Relaxed structures: AgF

In AgF, a fraction x of the Ag atoms was replaced by K. Every composition used one cell of 16 atoms with 8 of these sites, and the atoms and the lattice relaxed.

AgF (P63/mmc), relaxed in r2SCAN (VASP):
{"group": "P6_3/mmc", "cell": {"a": 3.141, "c": 6.612}, "sites": [["Ag", "2d", "1/3", "2/3", 0.75], ["F", "2a", 0, 0, 0]]}

AgF (P63/mmc), relaxed in PBEsol (VASP):
{"group": "P6_3/mmc", "cell": {"a": 3.038, "c": 6.78}, "sites": [["Ag", "2d", "1/3", "2/3", 0.75], ["F", "2a", 0, 0, 0]]}

AgF (P63/mmc), relaxed in HSE06 (VASP) (doubtful: it relaxed to a cell whose proportions differ from the given one's by over 8%):
{"group": "P6_3/mmc", "cell": {"a": 3.331, "c": 6.306}, "sites": [["Ag", "2c", "1/3", "2/3", 0.25], ["F", "2a", 0, 0, 0]]}

K3Ag5F8 (Amm2), unstable to distortion according to a learned potential, relaxed in PBEsol (VASP):
{"group": "Amm2", "cell": {"a": 6.183, "b": 6.71, "c": 12.015}, "sites": [["Ag", "2b", 0.5, 0, 0.6718], ["Ag", "4d", 0, 0.2419, 0.5882], ["Ag", "4e", 0.5, 0.2365, 0.9103], ["F", "4c", 0.2437, 0, 0.0004], ["F", "4c", 0.2601, 0, 0.5048], ["F", "8f", 0.2524, 0.2459, 0.7468], ["K", "2a", 0, 0, 0.3379], ["K", "2a", 0, 0, 0.8344], ["K", "2b", 0.5, 0, 0.1613]]}

K3Ag5F8 (Amm2), unstable to distortion according to a learned potential, relaxed in HSE06 (VASP):
{"group": "Amm2", "cell": {"a": 6.226, "b": 6.982, "c": 12.218}, "sites": [["Ag", "2b", 0.5, 0, 0.6685], ["Ag", "4d", 0, 0.247, 0.5866], ["Ag", "4e", 0.5, 0.2444, 0.9146], ["F", "4c", 0.2474, 0, 0.9995], ["F", "4c", 0.2544, 0, 0.5041], ["F", "8f", 0.254, 0.245, 0.7476], ["K", "2a", 0, 0, 0.3349], ["K", "2a", 0, 0, 0.8328], ["K", "2b", 0.5, 0, 0.1639]]}

KAgF2 (Pmma), relaxed in PBEsol (VASP):
{"group": "Pmma", "cell": {"a": 6.185, "b": 3.383, "c": 6.144}, "sites": [["Ag", "2f", 0.25, 0.5, 0.6811], ["F", "2b", 0, 0.5, 0], ["F", "2c", 0, 0, 0.5], ["K", "2e", 0.25, 0, 0.1748]]}

KAgF2 (Pmma), relaxed in HSE06 (VASP):
{"group": "Pmma", "cell": {"a": 6.261, "b": 3.523, "c": 6.197}, "sites": [["Ag", "2e", 0.25, 0, 0.6748], ["F", "2a", 0, 0, 0], ["F", "2d", 0, 0.5, 0.5], ["K", "2f", 0.25, 0.5, 0.1701]]}

K3AgF4 (P63/mmc), unstable to distortion according to a learned potential, relaxed in PBEsol (VASP):
{"group": "P6_3/mmc", "cell": {"a": 7.141, "c": 6.263}, "sites": [["Ag", "2d", "1/3", "2/3", 0.75], ["F", "2a", 0, 0, 0], ["F", "6g", 0, 0.5, 0], ["K", "6h", 0.166, 0.332, 0.25]]}

K3AgF4 (P63/mmc), unstable to distortion according to a learned potential, relaxed in HSE06 (VASP):
{"group": "P6_3/mmc", "cell": {"a": 7.261, "c": 6.364}, "sites": [["Ag", "2d", "1/3", "2/3", 0.75], ["F", "2a", 0, 0, 0], ["F", "6g", 0, 0.5, 0], ["K", "6h", 0.1662, 0.3324, 0.25]]}

KF (P63/mmc), relaxed in r2SCAN (VASP):
{"group": "P6_3/mmc", "cell": {"a": 3.657, "c": 6.446}, "sites": [["F", "2a", 0, 0, 0], ["K", "2d", "1/3", "2/3", 0.75]]}

KF (P63/mmc), relaxed in PBEsol (VASP):
{"group": "P6_3/mmc", "cell": {"a": 3.659, "c": 6.417}, "sites": [["F", "2a", 0, 0, 0], ["K", "2c", "1/3", "2/3", 0.25]]}

KF (P63/mmc), relaxed in HSE06 (VASP):
{"group": "P6_3/mmc", "cell": {"a": 3.706, "c": 6.499}, "sites": [["F", "2a", 0, 0, 0], ["K", "2d", "1/3", "2/3", 0.75]]}
